Relaxed structures from a DFT study of SiH2I2 adsorbed on a free monolayer of MoS2, with one top S in 16 missing

They can include metastable forms and reference structures, such as a clean host or a free molecule. Learned potentials proposed many of the starting structures, and made any amorphous part.

A slab (H2I2Mo16S31Si), relaxed in r2SCAN+rVV10 with the first atom held:
52
Lattice="12.6927 0 0 -6.3464 10.9922 0 0 0 24" pbc="T T F"
S 1.587 0.916 5.052
S 11.076 0.917 5.048
S 4.767 6.422 5.048
S 7.896 6.423 5.048
S 3.164 9.2 5.046
S 6.332 9.177 4.994
S 4.745 0.934 5.1
S 7.914 0.934 5.096
S -0.014 3.679 5.078
S 3.167 3.674 5.093
S 6.33 3.676 5.098
S 9.495 3.676 5.089
S -1.604 6.429 5.077
S 1.572 6.428 5.076
S -3.196 9.198 5.05
S -0.017 9.186 5.089
Mo -0.016 1.817 6.607
Mo 3.152 1.837 6.646
Mo 9.509 1.837 6.641
Mo -1.607 4.594 6.634
Mo 1.577 4.594 6.635
Mo 4.752 4.606 6.645
Mo 7.91 4.606 6.642
Mo -0.016 7.35 6.633
Mo -3.217 7.36 6.606
Mo 3.185 7.362 6.602
Mo 6.333 7.4 6.562
Mo -4.825 10.064 6.565
Mo -1.615 10.093 6.643
Mo 1.583 10.093 6.64
Mo 4.794 10.066 6.562
Mo 6.331 1.847 6.655
S 1.523 0.858 8.163
S 4.735 0.925 8.208
S 7.928 0.925 8.205
S 11.135 0.859 8.159
S -0.016 3.658 8.174
S 3.156 3.683 8.201
S 6.333 3.688 8.204
S 9.507 3.682 8.196
S -1.623 6.44 8.173
S 1.593 6.442 8.173
S 4.785 6.509 8.153
S 7.875 6.505 8.16
S -3.276 9.172 8.161
S -0.015 9.173 8.196
S 3.244 9.175 8.157
H 3.507 7.498 10.912
I 6.258 9.185 10.915
I 5.696 5.264 11.707
Si 4.714 7.495 11.763
H 4.399 7.824 13.166
